Relaxed structures from a DFT study of these cases:
- solid Au(C9H18N2)(hmds) (C9H18N2 has SMILES CC(C)N1[C-]=[N+](C(C)C)CC1); molecular crystal, 2 formula units per primitive cell
- gaseous Au(C9H18N2)(hmds) (C9H18N2 has SMILES CC(C)N1[C-]=[N+](C(C)C)CC1); 2 formula units per primitive cell

They can include metastable forms, forms that only their symmetry keeps from distorting, and reference structures, such as a clean host or a free molecule. Many lattices were held, and may come from another functional.

The crystal (AuSi2C15H36N3), relaxed in rev-vdW-DF2 with the lattice free:
{"group": "C2/c", "cell": {"a": 19.533, "b": 12.426, "c": 10.066, "beta": 120.94}, "sites": [["Au", "4e", 0, 0.3586, 0.25], ["C", "4e", 0, 0.4808, 0.75], ["C", "8f", 0.04, 0.3038, 0.7536], ["C", "8f", 0.0874, 0.0096, 0.761], ["C", "8f", 0.1288, 0.2009, 0.1733], ["C", "8f", 0.1387, 0.4725, 0.6648], ["C", "8f", 0.1409, 0.4568, 0.8175], ["C", "8f", 0.1694, 0.1649, 0.5058], ["C", "8f", 0.2081, 0.381, 0.9259], ["H", "8f", 0.0332, 0.2826, 0.6404], ["H", "8f", 0.0413, 0.0315, 0.6416], ["H", "8f", 0.0763, 0.0561, 0.8413], ["H", "8f", 0.0839, 0.2495, 0.8427], ["H", "8f", 0.0884, 0.1789, 0.0507], ["H", "8f", 0.0926, 0.4685, 0.0908], ["H", "8f", 0.1252, 0.3962, 0.5999], ["H", "8f", 0.1319, 0.2894, 0.1809], ["H", "8f", 0.1455, 0.0357, 0.7785], ["H", "8f", 0.1495, 0.4641, 0.3743], ["H", "8f", 0.151, 0.1296, 0.5833], ["H", "8f", 0.1787, 0.2519, 0.5309], ["H", "8f", 0.1889, 0.1704, 0.2092], ["H", "8f", 0.1971, 0.4983, 0.1876], ["H", "8f", 0.204, 0.3037, 0.8685], ["H", "8f", 0.207, 0.3646, 0.0323], ["H", "8f", 0.2277, 0.13, 0.536], ["H", "8f", 0.234, 0.0828, 0.0419], ["N", "4e", 0, 0.1941, 0.25], ["N", "8f", 0.064, 0.4174, 0.7911], ["Si", "8f", 0.0908, 0.1405, 0.2957]]}

A free molecule (1 Au, 15 C, 36 H, 3 N and 2 Si atoms), relaxed in rev-vdW-DF2:
57
pbc="F F F"
H 2.46 -0.814 3.747
H 2.253 -2.56 4.076
H 1.106 -1.389 4.755
H -0.84 -2.9 1.865
H -0.863 -2.665 3.632
H 0.271 -3.832 2.917
H 3.209 -2.93 -3.059
H 2.207 -1.941 -4.138
H 1.428 -3.094 -3.023
H 3.209 0.519 -1.424
H 3.3 0.216 -3.178
H 4.292 -0.754 -2.067
H 1.987 -3.965 1.213
H 3.316 -3.06 2.004
H 4.075 -2.128 -0.084
H 3.3 -3.589 -0.772
H 0.291 -0.775 2.496
H 1.21 -0.734 -2.216
H -3.007 0.341 -2.888
H -1.994 1.083 -4.157
H -1.3 -0.122 -3.038
H 0.519 3.54 -1.744
H 0.942 1.927 -2.351
H 0.184 3.115 -3.445
H -3.771 3.249 -1.991
H -2.654 3.855 -3.236
H -2.488 4.401 -1.552
H -0.405 1.835 2.72
H -0.796 3.48 2.18
H -1.778 2.708 3.455
H -3.809 -0.233 1.131
H -2.343 -0.519 2.09
H -3.693 0.412 2.791
H -3.474 4.032 0.643
H -4.32 3.155 1.937
H -4.554 2.676 0.241
Au -0.089 0.089 -0.017
C 1.299 -1.306 0.242
N 1.631 -1.88 1.421
N 2.071 -1.84 -0.732
N -1.509 1.517 -0.281
C 1.719 -1.617 3.871
C -0.21 -2.852 2.766
C 2.257 -2.379 -3.131
C 3.311 -0.265 -2.189
C 2.549 -3.012 1.219
C 3.127 -2.693 -0.162
C 0.824 -1.731 2.639
C 2.164 -1.273 -2.083
C -1.999 0.728 -3.112
C 0.187 2.728 -2.411
C -2.725 3.531 -2.183
C -1.239 2.526 2.51
C -3.125 0.225 1.865
C -3.809 3.036 0.967
Si -1.524 2.101 -1.902
Si -2.379 1.821 1.175

A free molecule (1 Au, 15 C, 36 H, 3 N and 2 Si atoms), relaxed in rev-vdW-DF2:
57
pbc="F F F"
H 2.147 0.174 2.705
H 2.938 -1.144 3.624
H 1.529 -0.303 4.308
H 0.064 -3.604 3.109
H 0.242 -2.552 4.537
H 1.656 -3.414 3.901
H 0.017 -2.805 -2.29
H 1.483 -3.671 -2.846
H 0.762 -2.401 -3.858
H 3.786 -0.666 -2.335
H 3.006 -1.086 -3.882
H 3.759 -2.361 -2.904
H 2.645 -3.893 1.787
H 3.611 -2.391 1.649
H 3.834 -3.091 -0.646
H 2.309 -4.03 -0.595
H 0.07 -1.172 2.492
H 1.289 -0.673 -2.143
H -0.39 4.003 1.341
H -1.793 4.589 0.42
H -1.875 4.502 2.195
H -1.932 0.29 2.781
H -0.485 1.333 2.867
H -2.003 1.845 3.648
H -4.435 2.875 0.409
H -4.372 2.694 2.177
H -4.434 1.25 1.133
H -1.082 -0.303 -2.955
H -2.832 -0.181 -2.675
H -2.086 0.691 -4.042
H 0.067 3.686 -1.883
H 0.765 2.13 -2.378
H -0.204 3.08 -3.539
H -4.097 2.551 -1.944
H -3.158 3.359 -3.221
H -3.083 3.961 -1.551
Au -0.139 -0.043 0.036
C 1.229 -1.462 0.257
N 1.518 -2.118 1.405
N 2.044 -1.926 -0.719
N -1.526 1.407 -0.22
C 1.969 -0.682 3.374
C 0.731 -2.889 3.612
C 0.976 -2.693 -2.819
C 3.18 -1.425 -2.85
C 2.731 -2.936 1.257
C 2.805 -3.098 -0.263
C 1.019 -1.686 2.717
C 1.842 -1.628 -2.142
C -1.492 3.992 1.296
C -1.582 1.335 2.764
C -4.017 2.266 1.224
C -1.942 0.386 -2.992
C -0.121 2.779 -2.481
C -3.139 3.047 -2.163
Si -2.128 2.214 1.183
Si -1.674 1.886 -1.875
